Relaxed structures from a DFT study of CO adsorbed on hydroxylated wurtzite ZnO(0001), with 5.6 bridging OH per nm²

They can include metastable forms and reference structures, such as a clean host or a free molecule. Learned potentials proposed many of the starting structures, and made any amorphous part.

A slab (CH12O55Zn48), relaxed in r2SCAN+rVV10 with the first 54 atoms held:
116
Lattice="11.174 0 0 -5.587 9.677 0 0 0 29" pbc="T T F"
H 0.863 1.576 5
H 6.45 1.576 5
H 0.863 4.802 5
H 6.45 4.801 5
H 0.863 8.027 5
H 6.45 8.027 5
O 0.86 1.577 5.964
O 6.447 1.577 5.964
O 3.672 3.197 5.997
O 9.259 3.197 5.997
O 0.86 4.803 5.964
O 6.447 4.803 5.964
O -1.915 6.423 5.997
O 3.672 6.423 5.997
O 0.86 8.028 5.964
O 6.447 8.029 5.964
O -1.915 9.648 5.997
O 3.672 9.649 5.997
Zn 4.475 1.585 6.592
Zn 10.062 1.585 6.592
Zn 1.898 3.19 6.626
Zn 7.486 3.19 6.626
Zn -1.112 4.81 6.592
Zn 4.475 4.81 6.592
Zn -3.688 6.416 6.626
Zn 1.899 6.416 6.626
Zn -1.112 8.036 6.592
Zn 4.475 8.036 6.592
Zn -3.688 9.642 6.626
Zn 1.898 9.642 6.626
O 4.606 1.587 8.586
O 10.193 1.587 8.586
O 1.752 3.179 8.559
O 7.339 3.179 8.559
O -0.981 4.812 8.586
O 4.606 4.812 8.586
O 1.752 6.405 8.559
O 7.339 6.405 8.559
O -0.981 8.038 8.586
O 4.606 8.038 8.586
O -3.836 9.63 8.559
O 1.752 9.63 8.559
Zn 3.638 3.2 9.166
Zn 9.225 3.2 9.166
Zn -1.949 6.425 9.166
Zn 3.638 6.425 9.166
Zn -1.949 9.651 9.166
Zn 3.638 9.651 9.166
Zn 0.864 1.565 9.272
Zn 6.451 1.565 9.272
Zn 0.864 4.791 9.272
Zn 6.451 4.79 9.272
Zn 0.864 8.016 9.272
Zn 6.451 8.016 9.272
O 3.61 3.167 11.118
O 9.18 3.22 11.139
O -2.013 6.439 11.138
O 3.575 6.429 11.125
O -1.984 9.646 11.133
O 3.604 9.667 11.119
O 0.885 1.541 11.225
O 6.473 1.597 11.24
O 0.884 4.771 11.245
O 6.459 4.793 11.214
O 0.879 8.004 11.247
O 6.46 8.043 11.221
Zn 10.153 1.603 11.694
Zn -1.037 4.837 11.701
Zn 4.547 4.801 11.671
Zn -1.044 8.046 11.742
Zn 4.553 8.042 11.684
Zn 4.557 1.566 11.759
Zn 1.815 3.135 11.907
Zn 1.787 6.382 11.934
Zn 7.324 6.416 11.917
Zn 1.795 9.645 11.876
Zn 7.377 3.217 11.957
Zn -3.776 9.623 11.975
O 10.123 1.658 13.624
O 4.459 4.83 13.572
O -1.037 4.919 13.65
O 4.477 8.069 13.606
O 4.579 1.552 13.69
O -1.019 8.03 13.684
O 1.846 3.073 13.899
O 7.257 6.412 13.896
O 1.82 9.643 13.882
O 7.404 3.261 13.987
O 1.755 6.329 14.013
O -3.747 9.598 13.963
Zn -2.03 6.473 14.244
Zn 9.313 0.029 14.32
Zn 3.711 6.435 14.335
Zn 6.403 1.629 14.398
Zn 3.746 3.191 14.395
Zn -1.847 3.277 14.357
Zn 0.76 4.638 14.394
Zn 0.819 8.012 14.36
Zn 0.71 1.531 14.557
Zn 6.16 4.841 14.626
Zn 6.228 8.053 14.569
Zn -1.884 9.65 14.585
O 10.882 0.046 15.675
O -0.238 3.329 15.676
O 5.245 6.539 15.698
O 5.009 3.643 15.854
C -0.409 9.565 16.051
O 5.895 0.908 16.266
O -1.699 6.564 16.288
O 0.084 8.387 16.307
H 5.299 2.88 16.369
H -1.01 7.317 16.384
H 10.756 0.069 16.627
H -0.341 3.513 16.614
H 5.088 6.356 16.629
H -2.459 6.807 16.825

A slab (CH12O55Zn48), relaxed in r2SCAN+rVV10 with the first 54 atoms held:
116
Lattice="11.174 0 0 -5.587 9.677 0 0 0 29" pbc="T T F"
H 0.863 1.576 5
H 6.45 1.576 5
H 0.863 4.802 5
H 6.45 4.801 5
H 0.863 8.027 5
H 6.45 8.027 5
O 0.86 1.577 5.964
O 6.447 1.577 5.964
O 3.672 3.197 5.997
O 9.259 3.197 5.997
O 0.86 4.803 5.964
O 6.447 4.803 5.964
O -1.915 6.423 5.997
O 3.672 6.423 5.997
O 0.86 8.028 5.964
O 6.447 8.029 5.964
O -1.915 9.648 5.997
O 3.672 9.649 5.997
Zn 4.475 1.585 6.592
Zn 10.062 1.585 6.592
Zn 1.898 3.19 6.626
Zn 7.486 3.19 6.626
Zn -1.112 4.81 6.592
Zn 4.475 4.81 6.592
Zn -3.688 6.416 6.626
Zn 1.899 6.416 6.626
Zn -1.112 8.036 6.592
Zn 4.475 8.036 6.592
Zn -3.688 9.642 6.626
Zn 1.898 9.642 6.626
O 4.606 1.587 8.586
O 10.193 1.587 8.586
O 1.752 3.179 8.559
O 7.339 3.179 8.559
O -0.981 4.812 8.586
O 4.606 4.812 8.586
O 1.752 6.405 8.559
O 7.339 6.405 8.559
O -0.981 8.038 8.586
O 4.606 8.038 8.586
O -3.836 9.63 8.559
O 1.752 9.63 8.559
Zn 3.638 3.2 9.166
Zn 9.225 3.2 9.166
Zn -1.949 6.425 9.166
Zn 3.638 6.425 9.166
Zn -1.949 9.651 9.166
Zn 3.638 9.651 9.166
Zn 0.864 1.565 9.272
Zn 6.451 1.565 9.272
Zn 0.864 4.791 9.272
Zn 6.451 4.79 9.272
Zn 0.864 8.016 9.272
Zn 6.451 8.016 9.272
O 3.584 3.191 11.13
O 9.171 3.193 11.126
O -2.004 6.418 11.127
O 3.583 6.421 11.127
O -2.002 9.648 11.13
O 3.584 9.646 11.126
O 0.887 1.575 11.232
O 6.476 1.575 11.227
O 0.888 4.798 11.231
O 6.472 4.806 11.227
O 0.885 8.021 11.228
O 6.476 8.03 11.231
Zn 4.563 1.581 11.684
Zn 10.144 1.582 11.68
Zn -1.029 4.805 11.677
Zn 4.556 4.807 11.675
Zn -1.031 8.033 11.675
Zn 4.558 8.034 11.675
Zn 7.366 3.191 11.95
Zn 1.779 9.636 11.95
Zn 1.783 3.187 11.959
Zn 1.781 6.412 11.956
Zn 7.368 6.415 11.956
Zn -3.804 9.641 11.96
O 4.559 1.582 13.614
O 10.12 1.582 13.608
O -1.054 4.802 13.604
O 4.532 4.81 13.602
O -1.055 8.031 13.602
O 4.534 8.038 13.603
O 7.379 3.206 13.947
O 1.793 9.624 13.949
O 1.805 3.185 13.971
O 1.798 6.408 13.965
O 7.386 6.422 13.965
O -3.781 9.646 13.971
Zn 3.726 3.192 14.308
Zn 9.292 3.193 14.31
Zn -1.872 6.417 14.306
Zn 3.715 6.424 14.306
Zn -1.86 9.649 14.308
Zn 3.706 9.647 14.307
Zn 0.678 1.578 14.564
Zn 6.29 1.579 14.582
Zn 0.677 4.798 14.563
Zn 6.264 4.811 14.559
Zn 0.677 8.022 14.559
Zn 6.265 8.034 14.563
O -0.315 3.196 15.703
O 5.291 3.207 15.709
O -0.31 6.418 15.696
O 5.277 6.429 15.696
O -0.294 9.641 15.709
O 5.271 9.65 15.703
C 8.119 1.555 16.58
H -0.44 6.428 16.648
H 5.146 6.434 16.648
H -0.418 3.226 16.658
H 5.134 3.24 16.657
H -0.45 9.626 16.658
H 5.168 9.634 16.658
O 8.229 1.499 17.703

A slab (CH12O55Zn48), relaxed in r2SCAN+rVV10 with the first 54 atoms held:
116
Lattice="11.174 0 0 -5.587 9.677 0 0 0 29" pbc="T T F"
H 0.863 1.576 5
H 6.45 1.576 5
H 0.863 4.802 5
H 6.45 4.801 5
H 0.863 8.027 5
H 6.45 8.027 5
O 0.86 1.577 5.964
O 6.447 1.577 5.964
O 3.672 3.197 5.997
O 9.259 3.197 5.997
O 0.86 4.803 5.964
O 6.447 4.803 5.964
O -1.915 6.423 5.997
O 3.672 6.423 5.997
O 0.86 8.028 5.964
O 6.447 8.029 5.964
O -1.915 9.648 5.997
O 3.672 9.649 5.997
Zn 4.475 1.585 6.592
Zn 10.062 1.585 6.592
Zn 1.898 3.19 6.626
Zn 7.486 3.19 6.626
Zn -1.112 4.81 6.592
Zn 4.475 4.81 6.592
Zn -3.688 6.416 6.626
Zn 1.899 6.416 6.626
Zn -1.112 8.036 6.592
Zn 4.475 8.036 6.592
Zn -3.688 9.642 6.626
Zn 1.898 9.642 6.626
O 4.606 1.587 8.586
O 10.193 1.587 8.586
O 1.752 3.179 8.559
O 7.339 3.179 8.559
O -0.981 4.812 8.586
O 4.606 4.812 8.586
O 1.752 6.405 8.559
O 7.339 6.405 8.559
O -0.981 8.038 8.586
O 4.606 8.038 8.586
O -3.836 9.63 8.559
O 1.752 9.63 8.559
Zn 3.638 3.2 9.166
Zn 9.225 3.2 9.166
Zn -1.949 6.425 9.166
Zn 3.638 6.425 9.166
Zn -1.949 9.651 9.166
Zn 3.638 9.651 9.166
Zn 0.864 1.565 9.272
Zn 6.451 1.565 9.272
Zn 0.864 4.791 9.272
Zn 6.451 4.79 9.272
Zn 0.864 8.016 9.272
Zn 6.451 8.016 9.272
O 3.594 3.179 11.132
O 9.168 3.212 11.135
O -1.97 6.437 11.122
O 3.629 6.393 11.143
O -2.021 9.635 11.101
O 3.576 9.625 11.149
O 0.847 1.611 11.207
O 0.888 4.783 11.226
O 6.473 4.82 11.247
O 0.905 8.019 11.247
O 6.44 8.021 11.198
O 6.486 1.578 11.252
Zn 4.545 1.55 11.667
Zn 10.123 1.579 11.695
Zn -1.022 4.819 11.699
Zn 4.561 4.771 11.736
Zn -1.027 8.059 11.696
Zn 4.563 8.025 11.761
Zn 7.374 3.211 11.94
Zn 1.816 6.378 11.905
Zn 7.396 6.466 11.913
Zn -3.847 9.65 11.878
Zn 1.79 3.172 11.965
Zn 1.782 9.637 11.974
O 4.542 1.448 13.581
O 10.007 1.595 13.618
O -1.045 4.863 13.63
O -1.001 8.135 13.62
O 4.578 4.662 13.694
O 4.541 7.995 13.692
O 1.651 0.016 13.791
O 1.875 6.314 13.912
O -3.708 6.524 13.892
O 1.821 3.155 13.958
O 7.355 3.27 14.007
O 1.734 9.631 14.075
Zn -1.871 3.248 14.329
Zn 3.788 6.34 14.337
Zn -1.819 6.515 14.347
Zn 6.282 1.641 14.447
Zn 3.725 3.037 14.384
Zn 6.386 4.977 14.395
Zn 0.776 7.893 14.386
Zn -2.026 9.644 14.389
Zn 3.707 9.618 14.37
Zn 0.626 1.568 14.53
Zn 0.71 4.759 14.56
Zn 6.36 8.11 14.738
O 10.823 0.029 15.712
O -0.295 3.24 15.676
O 5.388 6.291 15.691
O -0.207 6.55 15.668
O 4.999 2.381 15.924
C -2.534 9.3 16.287
O -3.39 8.435 16.518
H 5.329 3.025 16.558
H -0.378 3.225 16.633
H -0.351 6.701 16.607
H 10.819 0.028 16.673
H 5.388 6.29 16.652
H 4.116 1.014 16.958
O 3.525 0.323 17.336

A slab (H12O54Zn48), relaxed in r2SCAN+rVV10 with the first 54 atoms held:
114
Lattice="11.174 0 0 -5.587 9.677 0 0 0 29" pbc="T T F"
H 0.863 1.576 5
H 6.45 1.576 5
H 0.863 4.802 5
H 6.45 4.801 5
H 0.863 8.027 5
H 6.45 8.027 5
O 0.86 1.577 5.964
O 6.447 1.577 5.964
O 3.672 3.197 5.997
O 9.259 3.197 5.997
O 0.86 4.803 5.964
O 6.447 4.803 5.964
O -1.915 6.423 5.997
O 3.672 6.423 5.997
O 0.86 8.028 5.964
O 6.447 8.029 5.964
O -1.915 9.648 5.997
O 3.672 9.649 5.997
Zn 4.475 1.585 6.592
Zn 10.062 1.585 6.592
Zn 1.898 3.19 6.626
Zn 7.486 3.19 6.626
Zn -1.112 4.81 6.592
Zn 4.475 4.81 6.592
Zn -3.688 6.416 6.626
Zn 1.899 6.416 6.626
Zn -1.112 8.036 6.592
Zn 4.475 8.036 6.592
Zn -3.688 9.642 6.626
Zn 1.898 9.642 6.626
O 4.606 1.587 8.586
O 10.193 1.587 8.586
O 1.752 3.179 8.559
O 7.339 3.179 8.559
O -0.981 4.812 8.586
O 4.606 4.812 8.586
O 1.752 6.405 8.559
O 7.339 6.405 8.559
O -0.981 8.038 8.586
O 4.606 8.038 8.586
O -3.836 9.63 8.559
O 1.752 9.63 8.559
Zn 3.638 3.2 9.166
Zn 9.225 3.2 9.166
Zn -1.949 6.425 9.166
Zn 3.638 6.425 9.166
Zn -1.949 9.651 9.166
Zn 3.638 9.651 9.166
Zn 0.864 1.565 9.272
Zn 6.451 1.565 9.272
Zn 0.864 4.791 9.272
Zn 6.451 4.79 9.272
Zn 0.864 8.016 9.272
Zn 6.451 8.016 9.272
O 3.598 3.163 11.142
O 9.197 3.205 11.117
O -2.036 6.418 11.092
O 3.563 6.418 11.149
O -1.977 9.631 11.117
O 3.598 9.673 11.141
O 0.889 1.547 11.239
O 6.476 1.602 11.239
O 0.908 4.793 11.24
O 6.438 4.797 11.218
O 0.908 8.033 11.24
O 6.438 8.029 11.218
Zn 4.564 1.551 11.723
Zn 10.151 1.609 11.723
Zn -1.031 4.839 11.665
Zn 4.536 4.801 11.704
Zn -1.031 7.998 11.665
Zn 4.536 8.035 11.704
Zn 1.791 3.16 11.932
Zn 7.403 3.229 11.927
Zn 7.347 6.413 11.922
Zn -3.772 9.597 11.927
Zn 1.79 9.666 11.932
Zn 1.762 6.413 11.991
O 4.451 4.773 13.639
O -1.027 4.93 13.559
O -1.028 7.902 13.559
O 4.451 8.06 13.639
O 4.566 1.467 13.668
O 10.153 1.688 13.667
O 7.459 3.294 13.916
O 7.268 6.414 13.878
O -3.716 9.535 13.916
O 7.391 0.07 13.968
O 1.804 3.083 13.967
O 1.72 6.415 14.073
Zn 9.319 0.052 14.328
Zn 3.733 3.103 14.328
Zn 0.776 1.434 14.432
Zn 6.363 1.719 14.432
Zn -1.803 3.339 14.404
Zn -2.001 6.416 14.403
Zn 3.676 6.417 14.358
Zn -1.804 9.492 14.404
Zn 0.702 4.704 14.471
Zn 0.701 8.125 14.471
Zn 6.235 4.829 14.552
Zn 6.234 8.001 14.551
O 10.948 0.033 15.653
O 5.362 3.124 15.653
O 5.248 6.417 15.703
O -0.428 3.725 15.846
O -0.429 9.104 15.847
O -1.568 6.41 16.273
H -0.8 4.472 16.352
H -0.798 8.357 16.353
H 10.876 0.154 16.604
H 5.292 3.007 16.605
H 5.124 6.419 16.655
H -2.332 6.426 16.855
